Relaxed surfaces of Fe3B4 (Immm)

Miller indices refer to the conventional cell with roughly a = 2.9 Å, b = 3.0 Å, c = 12.7 Å. A slab's termination, or an adsorbate's site, needn't be the most stable one. Unless it was free, the lattice is the bulk crystal's, which may come from another functional.

A (112) slab (32 B and 24 Fe atoms), relaxed in RPBE:
56
Lattice="4.1659 0 0 -0.1051 13.4229 0 0 0 20.895" pbc="T T F"
B 1.114 2.233 7.122
B 1.062 8.944 7.122
Fe 3.221 2.558 7.311
B 2.07 5.874 7.276
Fe 3.168 9.27 7.311
B 2.017 12.585 7.276
B 2.107 0.828 7.502
B 2.054 7.54 7.502
B 3.216 4.645 7.681
Fe -0.052 6.66 7.685
B 3.164 11.357 7.681
Fe -0.104 13.371 7.685
Fe 1.126 4.176 7.796
Fe 1.074 10.887 7.796
B 3.157 1.409 9.008
B 3.105 8.12 9.008
Fe 1.11 1.888 9.2
B 0.005 5.218 9.163
Fe 1.057 8.599 9.2
B -0.048 11.93 9.163
Fe 2.092 6.061 9.552
Fe 2.039 12.773 9.552
B 0.064 0.172 9.73
Fe 3.165 3.518 9.744
B 0.012 6.883 9.73
Fe 3.112 10.23 9.744
B 1.094 3.979 9.838
B 1.041 10.69 9.838
B 1.094 0.795 11.057
B 1.041 7.506 11.057
Fe 3.189 1.255 11.151
B 2.124 4.601 11.165
Fe 3.136 7.966 11.151
B 2.071 11.313 11.165
Fe 0.043 5.424 11.343
Fe -0.009 12.135 11.343
Fe 1.078 2.885 11.695
B 2.131 6.267 11.732
Fe 1.026 9.597 11.695
B 2.078 12.978 11.732
B 3.197 3.364 11.887
B 3.144 10.076 11.887
Fe 1.062 0.598 13.099
Fe 1.009 7.309 13.099
B 3.138 0.128 13.214
Fe 2.187 4.825 13.21
B 3.085 6.84 13.214
Fe 2.135 11.537 13.21
B 0.081 3.945 13.393
B 0.029 10.656 13.393
Fe 3.133 2.215 13.584
B 0.066 5.611 13.619
Fe 3.08 8.926 13.584
B 0.013 12.323 13.619
B 1.074 2.541 13.772
B 1.021 9.252 13.772

A (112) slab with H added as an adsorbate (64 B, 48 Fe and 1 H atoms, net moment 1.1 μB), relaxed in RPBE with the first 56 atoms held:
113
Lattice="8.3318 0 0 -0.1051 13.4229 0 0 0 20.895" pbc="T T F"
B 1.114 2.233 5.872
B 5.28 2.233 5.872
B 1.062 8.944 5.872
B 5.227 8.944 5.872
B 2.07 5.874 6.026
B 6.235 5.874 6.026
B 2.017 12.585 6.026
B 6.183 12.585 6.026
Fe 3.221 2.558 6.061
Fe 7.387 2.558 6.061
Fe 3.168 9.27 6.061
Fe 7.334 9.27 6.061
B 2.107 0.828 6.252
B 6.273 0.828 6.252
B 2.054 7.54 6.252
B 6.22 7.54 6.252
B 3.216 4.645 6.431
B 7.382 4.645 6.431
Fe -0.052 6.66 6.435
Fe 4.114 6.66 6.435
B 3.164 11.357 6.431
B 7.33 11.357 6.431
Fe -0.104 13.371 6.435
Fe 4.061 13.371 6.435
Fe 1.126 4.176 6.546
Fe 5.292 4.176 6.546
Fe 1.074 10.887 6.546
Fe 5.24 10.887 6.546
B 3.157 1.409 7.758
B 7.323 1.409 7.758
B 3.105 8.12 7.758
B 7.271 8.12 7.758
B 0.005 5.218 7.913
B 4.171 5.218 7.913
B -0.048 11.93 7.913
B 4.118 11.93 7.913
Fe 1.11 1.888 7.95
Fe 5.276 1.888 7.95
Fe 1.057 8.599 7.95
Fe 5.223 8.599 7.95
Fe 2.092 6.061 8.302
Fe 6.258 6.061 8.302
Fe 2.039 12.773 8.302
Fe 6.205 12.773 8.302
B 0.064 0.172 8.48
B 4.23 0.172 8.48
Fe 3.165 3.518 8.494
Fe 7.331 3.518 8.494
B 0.012 6.883 8.48
B 4.178 6.883 8.48
Fe 3.112 10.23 8.494
Fe 7.278 10.23 8.494
B 1.094 3.979 8.588
B 5.26 3.979 8.588
B 1.041 10.69 8.588
B 5.207 10.69 8.588
B 1.101 0.799 9.802
B 5.27 0.792 9.792
B 1.043 7.515 9.805
B 5.212 7.502 9.793
Fe 3.188 1.255 9.92
Fe 7.363 1.257 9.913
B 2.127 4.602 9.914
B 6.291 4.6 9.912
Fe 3.14 7.969 9.908
Fe 7.298 7.967 9.905
B 2.068 11.309 9.917
B 6.233 11.311 9.914
Fe 0.04 5.419 10.1
Fe 4.202 5.427 10.084
Fe -0.017 12.13 10.097
Fe 4.142 12.136 10.097
Fe 5.262 2.887 10.442
Fe 1.021 9.592 10.433
Fe 5.19 9.597 10.439
Fe 1.099 2.884 10.482
B 2.132 6.279 10.475
B 6.292 6.256 10.48
B 2.068 12.972 10.483
B 6.235 12.968 10.482
B 3.203 3.365 10.64
B 7.376 3.372 10.646
B 3.141 10.069 10.639
B 7.309 10.078 10.641
Fe 5.215 0.608 11.847
Fe 5.174 7.323 11.842
B 3.141 0.124 11.926
Fe 1.036 0.593 11.867
Fe 1.015 7.332 11.856
B 7.291 0.114 11.98
Fe 6.362 4.808 11.979
Fe 2.187 4.876 11.951
B 7.26 6.831 11.964
B 3.093 6.854 11.955
Fe 2.111 11.511 11.982
Fe 6.296 11.506 11.979
B 0.072 3.941 12.144
B 0.023 10.649 12.149
B 4.248 3.949 12.156
B 4.194 10.658 12.152
Fe 3.138 2.216 12.34
Fe 7.268 2.217 12.329
Fe 7.243 8.921 12.323
B 0.09 5.613 12.374
B 4.218 5.612 12.359
Fe 3.105 8.929 12.359
B 0.003 12.309 12.382
B 4.155 12.317 12.366
B 5.226 2.544 12.535
B 1.047 9.284 12.517
B 5.206 9.269 12.523
B 1.069 2.569 12.625
H 1.896 2.548 13.613

A (112) slab with H added as an adsorbate (64 B, 48 Fe and 1 H atoms, net moment 0.5 μB), relaxed in RPBE with the first 56 atoms held:
113
Lattice="8.3318 0 0 -0.1051 13.4229 0 0 0 20.895" pbc="T T F"
B 1.114 2.233 5.872
B 5.28 2.233 5.872
B 1.062 8.944 5.872
B 5.227 8.944 5.872
B 2.07 5.874 6.026
B 6.235 5.874 6.026
B 2.017 12.585 6.026
B 6.183 12.585 6.026
Fe 3.221 2.558 6.061
Fe 7.387 2.558 6.061
Fe 3.168 9.27 6.061
Fe 7.334 9.27 6.061
B 2.107 0.828 6.252
B 6.273 0.828 6.252
B 2.054 7.54 6.252
B 6.22 7.54 6.252
B 3.216 4.645 6.431
B 7.382 4.645 6.431
Fe -0.052 6.66 6.435
Fe 4.114 6.66 6.435
B 3.164 11.357 6.431
B 7.33 11.357 6.431
Fe -0.104 13.371 6.435
Fe 4.061 13.371 6.435
Fe 1.126 4.176 6.546
Fe 5.292 4.176 6.546
Fe 1.074 10.887 6.546
Fe 5.24 10.887 6.546
B 3.157 1.409 7.758
B 7.323 1.409 7.758
B 3.105 8.12 7.758
B 7.271 8.12 7.758
B 0.005 5.218 7.913
B 4.171 5.218 7.913
B -0.048 11.93 7.913
B 4.118 11.93 7.913
Fe 1.11 1.888 7.95
Fe 5.276 1.888 7.95
Fe 1.057 8.599 7.95
Fe 5.223 8.599 7.95
Fe 2.092 6.061 8.302
Fe 6.258 6.061 8.302
Fe 2.039 12.773 8.302
Fe 6.205 12.773 8.302
B 0.064 0.172 8.48
B 4.23 0.172 8.48
Fe 3.165 3.518 8.494
Fe 7.331 3.518 8.494
B 0.012 6.883 8.48
B 4.178 6.883 8.48
Fe 3.112 10.23 8.494
Fe 7.278 10.23 8.494
B 1.094 3.979 8.588
B 5.26 3.979 8.588
B 1.041 10.69 8.588
B 5.207 10.69 8.588
B 1.093 0.796 9.81
B 5.259 0.797 9.809
B 1.046 7.503 9.792
B 5.21 7.507 9.809
Fe 3.187 1.25 9.898
Fe 7.36 1.247 9.912
B 2.117 4.6 9.914
B 6.287 4.602 9.919
Fe 3.135 7.97 9.906
Fe 7.302 7.968 9.909
B 2.07 11.317 9.907
B 6.229 11.317 9.908
Fe 0.031 5.426 10.096
Fe 4.204 5.422 10.101
Fe -0.017 12.134 10.123
Fe 4.146 12.134 10.096
Fe 1.078 2.885 10.441
Fe 5.245 2.882 10.438
Fe 1.021 9.604 10.434
Fe 5.194 9.596 10.439
B 2.12 6.259 10.485
B 6.299 6.269 10.492
B 2.071 12.974 10.491
B 6.242 12.975 10.481
B 3.196 3.368 10.643
B 7.364 3.366 10.64
B 3.145 10.076 10.631
B 7.309 10.096 10.636
Fe 1.059 0.594 11.847
Fe 0.996 7.342 11.85
B 7.312 0.103 11.914
Fe 5.221 0.601 11.854
Fe 5.18 7.33 11.862
B 3.121 0.122 11.984
Fe 2.194 4.804 11.975
Fe 6.33 4.813 11.985
B 3.093 6.835 11.962
B 7.252 6.85 11.977
Fe 2.156 11.509 11.955
Fe 6.277 11.532 11.957
B 0.019 10.706 12.082
B 4.195 10.658 12.127
B 0.084 3.942 12.156
B 4.245 3.942 12.154
Fe 3.134 2.208 12.328
Fe 7.308 2.206 12.344
Fe 3.078 8.932 12.325
Fe 7.267 8.95 12.343
B 0.045 5.606 12.366
B 4.241 5.611 12.376
B 4.171 12.329 12.373
B 1.083 2.536 12.515
B 5.256 2.559 12.519
B 1.036 9.323 12.51
B 5.199 9.273 12.517
B -0.086 12.347 12.767
H 0.047 12.421 13.967

A (112) slab with H added as an adsorbate (64 B, 48 Fe and 1 H atoms, net moment 0.7 μB), relaxed in RPBE with the first 56 atoms held:
113
Lattice="8.3318 0 0 -0.1051 13.4229 0 0 0 20.895" pbc="T T F"
B 1.114 2.233 5.872
B 5.28 2.233 5.872
B 1.062 8.944 5.872
B 5.227 8.944 5.872
B 2.07 5.874 6.026
B 6.235 5.874 6.026
B 2.017 12.585 6.026
B 6.183 12.585 6.026
Fe 3.221 2.558 6.061
Fe 7.387 2.558 6.061
Fe 3.168 9.27 6.061
Fe 7.334 9.27 6.061
B 2.107 0.828 6.252
B 6.273 0.828 6.252
B 2.054 7.54 6.252
B 6.22 7.54 6.252
B 3.216 4.645 6.431
B 7.382 4.645 6.431
Fe -0.052 6.66 6.435
Fe 4.114 6.66 6.435
B 3.164 11.357 6.431
B 7.33 11.357 6.431
Fe -0.104 13.371 6.435
Fe 4.061 13.371 6.435
Fe 1.126 4.176 6.546
Fe 5.292 4.176 6.546
Fe 1.074 10.887 6.546
Fe 5.24 10.887 6.546
B 3.157 1.409 7.758
B 7.323 1.409 7.758
B 3.105 8.12 7.758
B 7.271 8.12 7.758
B 0.005 5.218 7.913
B 4.171 5.218 7.913
B -0.048 11.93 7.913
B 4.118 11.93 7.913
Fe 1.11 1.888 7.95
Fe 5.276 1.888 7.95
Fe 1.057 8.599 7.95
Fe 5.223 8.599 7.95
Fe 2.092 6.061 8.302
Fe 6.258 6.061 8.302
Fe 2.039 12.773 8.302
Fe 6.205 12.773 8.302
B 0.064 0.172 8.48
B 4.23 0.172 8.48
Fe 3.165 3.518 8.494
Fe 7.331 3.518 8.494
B 0.012 6.883 8.48
B 4.178 6.883 8.48
Fe 3.112 10.23 8.494
Fe 7.278 10.23 8.494
B 1.094 3.979 8.588
B 5.26 3.979 8.588
B 1.041 10.69 8.588
B 5.207 10.69 8.588
B 1.094 0.795 9.805
B 5.258 0.795 9.806
B 1.044 7.502 9.816
B 5.21 7.504 9.806
Fe 3.192 1.255 9.9
Fe 7.351 1.253 9.905
B 2.127 4.605 9.918
B 6.287 4.602 9.912
Fe 3.137 7.957 9.922
Fe 7.308 7.968 9.903
B 2.065 11.313 9.914
B 6.234 11.315 9.915
Fe 0.04 5.414 10.102
Fe 4.214 5.414 10.077
Fe -0.025 12.139 10.085
Fe 4.145 12.131 10.102
Fe 1.076 2.882 10.433
Fe 5.247 2.884 10.445
Fe 1.025 9.597 10.443
Fe 5.195 9.595 10.437
B 2.133 6.268 10.514
B 6.298 6.265 10.486
B 2.071 12.973 10.486
B 6.241 12.977 10.485
B 3.2 3.355 10.629
B 7.363 3.369 10.645
B 3.143 10.076 10.638
B 7.31 10.075 10.626
Fe 1.055 0.597 11.846
Fe 5.231 0.612 11.847
Fe 5.178 7.313 11.847
Fe 1.003 7.335 11.905
B 3.141 0.127 11.959
B 7.292 0.144 11.964
Fe 2.206 4.782 11.971
Fe 6.338 4.819 11.974
B 3.096 6.843 11.997
B 7.262 6.844 11.971
Fe 2.126 11.519 11.981
Fe 6.294 11.528 11.978
B 4.248 3.936 12.134
B 0.006 10.68 12.126
B 4.198 10.667 12.148
B 0.086 3.95 12.152
Fe 3.14 2.206 12.348
Fe 7.305 2.223 12.337
Fe 7.247 8.944 12.344
Fe 3.082 8.964 12.344
B 0.05 5.603 12.393
B 4.241 5.601 12.355
B -0.005 12.341 12.365
B 4.179 12.328 12.376
B 5.248 2.545 12.525
B 1.093 2.554 12.515
B 1.033 9.335 12.516
B 5.213 9.28 12.515
H 2.378 7.497 13.018

A (112) slab with OH added as an adsorbate (64 B, 48 Fe, 1 H and 1 O atoms, net moment 1 μB), relaxed in RPBE with the first 56 atoms held:
114
Lattice="8.3318 0 0 -0.1051 13.4229 0 0 0 20.895" pbc="T T F"
B 1.114 2.233 5.872
B 5.28 2.233 5.872
B 1.062 8.944 5.872
B 5.227 8.944 5.872
B 2.07 5.874 6.026
B 6.235 5.874 6.026
B 2.017 12.585 6.026
B 6.183 12.585 6.026
Fe 3.221 2.558 6.061
Fe 7.387 2.558 6.061
Fe 3.168 9.27 6.061
Fe 7.334 9.27 6.061
B 2.107 0.828 6.252
B 6.273 0.828 6.252
B 2.054 7.54 6.252
B 6.22 7.54 6.252
B 3.216 4.645 6.431
B 7.382 4.645 6.431
Fe -0.052 6.66 6.435
Fe 4.114 6.66 6.435
B 3.164 11.357 6.431
B 7.33 11.357 6.431
Fe -0.104 13.371 6.435
Fe 4.061 13.371 6.435
Fe 1.126 4.176 6.546
Fe 5.292 4.176 6.546
Fe 1.074 10.887 6.546
Fe 5.24 10.887 6.546
B 3.157 1.409 7.758
B 7.323 1.409 7.758
B 3.105 8.12 7.758
B 7.271 8.12 7.758
B 0.005 5.218 7.913
B 4.171 5.218 7.913
B -0.048 11.93 7.913
B 4.118 11.93 7.913
Fe 1.11 1.888 7.95
Fe 5.276 1.888 7.95
Fe 1.057 8.599 7.95
Fe 5.223 8.599 7.95
Fe 2.092 6.061 8.302
Fe 6.258 6.061 8.302
Fe 2.039 12.773 8.302
Fe 6.205 12.773 8.302
B 0.064 0.172 8.48
B 4.23 0.172 8.48
Fe 3.165 3.518 8.494
Fe 7.331 3.518 8.494
B 0.012 6.883 8.48
B 4.178 6.883 8.48
Fe 3.112 10.23 8.494
Fe 7.278 10.23 8.494
B 1.094 3.979 8.588
B 5.26 3.979 8.588
B 1.041 10.69 8.588
B 5.207 10.69 8.588
B 1.105 0.804 9.801
B 5.273 0.791 9.788
B 1.042 7.521 9.803
B 5.214 7.502 9.792
Fe 3.192 1.257 9.925
Fe 7.37 1.257 9.911
B 2.128 4.603 9.909
B 6.294 4.6 9.91
Fe 3.143 7.973 9.906
Fe 7.301 7.966 9.905
B 2.066 11.309 9.915
B 6.231 11.31 9.914
Fe 0.046 5.413 10.107
Fe 4.204 5.429 10.082
Fe -0.021 12.129 10.093
Fe 4.14 12.137 10.098
Fe 5.258 2.886 10.438
Fe 1.02 9.593 10.435
Fe 5.191 9.597 10.438
Fe 1.111 2.884 10.519
B 2.135 6.289 10.463
B 6.296 6.256 10.479
B 2.066 12.975 10.479
B 6.237 12.967 10.481
B 3.194 3.365 10.648
B 7.378 3.367 10.638
B 3.142 10.072 10.64
B 7.309 10.077 10.641
Fe 5.216 0.602 11.845
Fe 5.177 7.316 11.836
B 3.137 0.115 11.92
Fe 1.015 0.581 11.861
Fe 2.204 4.914 11.923
Fe 1.016 7.33 11.852
B 7.285 0.112 11.986
Fe 6.359 4.81 11.972
B 7.263 6.824 11.969
B 3.095 6.865 11.951
Fe 2.103 11.516 11.982
Fe 6.294 11.503 11.977
B 0.066 3.935 12.112
B 4.241 3.952 12.13
B 0.02 10.642 12.154
B 4.195 10.656 12.152
Fe 7.254 2.217 12.307
Fe 7.242 8.914 12.324
Fe 3.175 2.195 12.357
B 0.102 5.604 12.374
B 4.218 5.618 12.356
Fe 3.101 8.931 12.357
B -0.005 12.301 12.381
B 4.152 12.314 12.366
B 5.237 2.553 12.529
B 1.045 9.277 12.519
B 5.202 9.26 12.52
B 0.965 2.487 12.79
O 1.749 2.55 14.004
H 1.797 3.436 14.407

A (112) slab with OH added as an adsorbate (64 B, 48 Fe, 1 H and 1 O atoms, net moment 0.1 μB), relaxed in RPBE with the first 56 atoms held:
114
Lattice="8.3318 0 0 -0.1051 13.4229 0 0 0 20.895" pbc="T T F"
B 1.114 2.233 5.872
B 5.28 2.233 5.872
B 1.062 8.944 5.872
B 5.227 8.944 5.872
B 2.07 5.874 6.026
B 6.235 5.874 6.026
B 2.017 12.585 6.026
B 6.183 12.585 6.026
Fe 3.221 2.558 6.061
Fe 7.387 2.558 6.061
Fe 3.168 9.27 6.061
Fe 7.334 9.27 6.061
B 2.107 0.828 6.252
B 6.273 0.828 6.252
B 2.054 7.54 6.252
B 6.22 7.54 6.252
B 3.216 4.645 6.431
B 7.382 4.645 6.431
Fe -0.052 6.66 6.435
Fe 4.114 6.66 6.435
B 3.164 11.357 6.431
B 7.33 11.357 6.431
Fe -0.104 13.371 6.435
Fe 4.061 13.371 6.435
Fe 1.126 4.176 6.546
Fe 5.292 4.176 6.546
Fe 1.074 10.887 6.546
Fe 5.24 10.887 6.546
B 3.157 1.409 7.758
B 7.323 1.409 7.758
B 3.105 8.12 7.758
B 7.271 8.12 7.758
B 0.005 5.218 7.913
B 4.171 5.218 7.913
B -0.048 11.93 7.913
B 4.118 11.93 7.913
Fe 1.11 1.888 7.95
Fe 5.276 1.888 7.95
Fe 1.057 8.599 7.95
Fe 5.223 8.599 7.95
Fe 2.092 6.061 8.302
Fe 6.258 6.061 8.302
Fe 2.039 12.773 8.302
Fe 6.205 12.773 8.302
B 0.064 0.172 8.48
B 4.23 0.172 8.48
Fe 3.165 3.518 8.494
Fe 7.331 3.518 8.494
B 0.012 6.883 8.48
B 4.178 6.883 8.48
Fe 3.112 10.23 8.494
Fe 7.278 10.23 8.494
B 1.094 3.979 8.588
B 5.26 3.979 8.588
B 1.041 10.69 8.588
B 5.207 10.69 8.588
B 1.098 0.793 9.81
B 5.264 0.786 9.795
B 1.046 7.508 9.809
B 5.211 7.504 9.793
Fe 3.197 1.245 9.919
Fe 7.351 1.252 9.905
B 2.121 4.603 9.919
B 6.285 4.601 9.913
Fe 3.141 7.971 9.913
Fe 7.297 7.968 9.905
B 2.063 11.316 9.913
B 6.236 11.314 9.908
Fe 0.038 5.423 10.103
Fe 4.195 5.425 10.099
Fe -0.015 12.136 10.099
Fe 4.142 12.136 10.084
Fe 1.078 2.881 10.434
Fe 5.245 2.886 10.44
Fe 1.026 9.591 10.43
Fe 5.185 9.608 10.44
B 2.133 6.27 10.493
B 6.286 6.259 10.486
B 2.084 12.976 10.495
B 6.225 12.963 10.493
B 3.196 3.361 10.637
B 7.362 3.368 10.643
B 3.148 10.106 10.645
B 7.313 10.075 10.633
Fe 5.209 0.599 11.836
Fe 5.167 7.342 11.849
B 3.167 0.094 11.916
Fe 1.057 0.615 11.864
Fe 1.018 7.334 11.865
B 7.285 0.109 11.986
Fe 2.161 4.806 11.988
Fe 6.356 4.801 11.977
B 3.09 6.847 11.974
B 7.259 6.835 11.967
Fe 2.09 11.517 11.969
Fe 6.326 11.487 11.963
B 0.027 10.656 12.134
B 4.182 10.721 12.074
B 0.075 3.943 12.151
B 4.247 3.944 12.155
Fe 3.154 2.209 12.339
Fe 7.287 2.206 12.326
Fe 7.246 8.929 12.324
B 0.076 5.613 12.377
B 4.214 5.606 12.367
Fe 3.113 8.946 12.36
B 0.016 12.324 12.374
B 5.247 2.537 12.524
B 1.098 2.573 12.513
B 1.048 9.291 12.511
B 5.214 9.335 12.509
B 4.05 12.322 12.889
O 4.159 12.346 14.284
H 4.202 13.249 14.638

A (112) slab (40 B and 30 Fe atoms), relaxed in r2SCAN:
70
Lattice="4.1357 0 0 -0.0456 13.3238 0 0 0 22.8125" pbc="T T F"
B 1.049 2.069 7.089
B 1.026 8.731 7.089
Fe 3.16 2.542 7.224
Fe 3.137 9.204 7.223
B 2.091 5.814 7.264
B 2.069 12.476 7.264
B 2.095 0.787 7.476
B 2.072 7.449 7.475
Fe 0.041 6.658 7.592
Fe 0.018 13.32 7.592
Fe 1.117 4.08 7.735
B 3.185 4.607 7.703
Fe 1.094 10.742 7.735
B 3.162 11.269 7.703
B 3.113 1.386 8.979
B 3.09 8.048 8.979
B 0.008 5.197 9.142
B -0.014 11.859 9.142
Fe 1.079 1.876 9.188
Fe 1.056 8.538 9.188
Fe 2.067 6.02 9.501
Fe 2.044 12.682 9.501
B 0.027 0.16 9.737
Fe 3.104 3.485 9.674
B 0.004 6.822 9.737
Fe 3.081 10.147 9.674
B 1.04 3.922 9.846
B 1.017 10.584 9.846
B 1.054 0.791 11.024
B 1.031 7.453 11.024
Fe 3.126 1.259 11.147
B 2.093 4.566 11.125
Fe 3.103 7.921 11.146
B 2.07 11.228 11.125
Fe 0.023 5.378 11.406
Fe 0 12.04 11.406
Fe 1.078 2.836 11.666
B 2.089 6.191 11.687
Fe 1.056 9.498 11.666
B 2.066 12.853 11.687
B 3.15 3.304 11.788
B 3.128 9.965 11.788
B 3.164 0.173 12.966
B 3.141 6.835 12.966
Fe 1.1 0.61 13.139
B 0.042 3.934 13.076
Fe 1.078 7.272 13.138
B 0.019 10.596 13.076
Fe 2.115 4.737 13.311
Fe 2.092 11.399 13.311
Fe 3.125 2.218 13.624
Fe 3.103 8.88 13.624
B 0.037 5.56 13.671
B 0.014 12.222 13.671
B 1.091 2.709 13.833
B 1.069 9.371 13.833
Fe 3.087 0.015 15.077
B 0.997 6.15 15.109
Fe 3.065 6.677 15.077
B 0.974 12.812 15.109
Fe 0.005 4.098 15.22
Fe -0.018 10.76 15.22
B 2.109 3.308 15.337
B 2.086 9.97 15.337
B 2.09 4.943 15.548
B 2.067 11.605 15.548
Fe 1.045 1.552 15.589
Fe 1.022 8.214 15.589
B 3.155 2.026 15.724
B 3.132 8.688 15.723

A (112) slab with H added as an adsorbate (80 B, 60 Fe and 1 H atoms), relaxed in r2SCAN with the first 72 atoms held:
141
Lattice="8.2715 0 0 -0.0456 13.3238 0 0 0 22.8125" pbc="T T F"
B 1.049 2.069 5.839
B 5.185 2.069 5.839
B 1.026 8.731 5.839
B 5.162 8.731 5.839
Fe 3.16 2.542 5.974
Fe 7.295 2.542 5.974
B 2.091 5.814 6.014
B 6.227 5.814 6.014
Fe 3.137 9.204 5.973
Fe 7.273 9.204 5.973
B 2.069 12.476 6.014
B 6.205 12.476 6.014
B 2.095 0.787 6.226
B 6.231 0.787 6.226
B 2.072 7.449 6.225
B 6.208 7.449 6.225
Fe 0.041 6.658 6.342
Fe 4.177 6.658 6.342
Fe 0.018 13.32 6.342
Fe 4.154 13.32 6.342
Fe 1.117 4.08 6.485
Fe 5.252 4.08 6.485
B 3.185 4.607 6.453
B 7.321 4.607 6.453
Fe 1.094 10.742 6.485
Fe 5.23 10.742 6.485
B 3.162 11.269 6.453
B 7.298 11.269 6.453
B 3.113 1.386 7.729
B 7.249 1.386 7.729
B 3.09 8.048 7.729
B 7.226 8.048 7.729
Fe 1.079 1.876 7.938
Fe 5.215 1.876 7.938
B 0.008 5.197 7.892
B 4.144 5.197 7.892
Fe 1.056 8.538 7.938
Fe 5.192 8.538 7.938
B -0.014 11.859 7.892
B 4.121 11.859 7.892
Fe 2.067 6.02 8.251
Fe 6.203 6.02 8.251
Fe 2.044 12.682 8.251
Fe 6.18 12.682 8.251
Fe 3.104 3.485 8.424
Fe 7.239 3.485 8.424
Fe 3.081 10.147 8.424
Fe 7.217 10.147 8.424
B 0.027 0.16 8.487
B 4.162 0.16 8.487
B 0.004 6.822 8.487
B 4.139 6.822 8.487
B 1.04 3.922 8.596
B 5.176 3.922 8.596
B 1.017 10.584 8.596
B 5.153 10.584 8.596
B 1.054 0.791 9.774
B 5.189 0.791 9.774
B 1.031 7.453 9.774
B 5.167 7.453 9.774
Fe 3.126 1.259 9.897
Fe 7.261 1.259 9.897
B 2.093 4.566 9.875
B 6.229 4.566 9.875
Fe 3.103 7.921 9.896
Fe 7.239 7.921 9.896
B 2.07 11.228 9.875
B 6.206 11.228 9.875
Fe 0.023 5.378 10.156
Fe 4.159 5.378 10.156
Fe 0 12.04 10.156
Fe 4.136 12.04 10.156
Fe 1.076 2.834 10.413
Fe 5.215 2.835 10.412
B 2.089 6.189 10.437
B 6.221 6.192 10.439
Fe 1.052 9.497 10.414
Fe 5.19 9.495 10.417
B 2.066 12.853 10.434
B 6.204 12.852 10.436
B 3.147 3.299 10.535
B 7.284 3.302 10.537
B 7.262 9.964 10.54
B 3.125 9.96 10.552
B 3.166 0.177 11.711
B 7.302 0.174 11.716
B 3.142 6.833 11.722
B 7.281 6.832 11.71
B 0.039 3.932 11.824
B 4.175 3.925 11.82
B 0.027 10.603 11.82
B 4.163 10.598 11.823
Fe 1.103 0.61 11.888
Fe 5.241 0.614 11.884
Fe 1.084 7.272 11.884
Fe 5.209 7.272 11.905
Fe 2.11 4.723 12.053
Fe 6.244 4.735 12.061
Fe 2.092 11.4 12.054
Fe 6.233 11.397 12.053
Fe 3.124 2.213 12.371
Fe 7.26 2.218 12.374
B 4.169 5.544 12.413
B 0.034 5.559 12.42
Fe 3.122 8.89 12.428
Fe 7.262 8.878 12.376
B 0.017 12.224 12.42
B 4.153 12.232 12.405
B 1.089 2.705 12.582
B 5.225 2.704 12.584
B 1.089 9.394 12.578
B 5.212 9.373 12.588
Fe 3.086 0.014 13.822
Fe 7.225 0.015 13.82
B 5.123 6.138 13.844
Fe 3.043 6.656 13.796
Fe 7.182 6.664 13.821
B 0.984 6.142 13.865
B 0.977 12.805 13.861
B 5.113 12.811 13.853
Fe 0.002 4.095 13.967
Fe 4.136 4.081 13.965
Fe -0.024 10.763 13.972
Fe 4.127 10.809 13.952
B 2.104 3.301 14.081
B 6.242 3.302 14.089
B 2.085 9.954 14.121
B 6.217 9.963 14.099
Fe 1.041 1.546 14.344
Fe 5.18 1.545 14.341
B 2.081 4.935 14.298
B 6.211 4.935 14.302
Fe 0.979 8.208 14.301
Fe 5.119 8.215 14.339
B 2.07 11.593 14.302
B 6.209 11.603 14.292
B 3.155 2.023 14.47
B 7.288 2.02 14.474
B 7.238 8.665 14.487
B 3.079 8.64 14.576
H 3.863 8.463 15.574
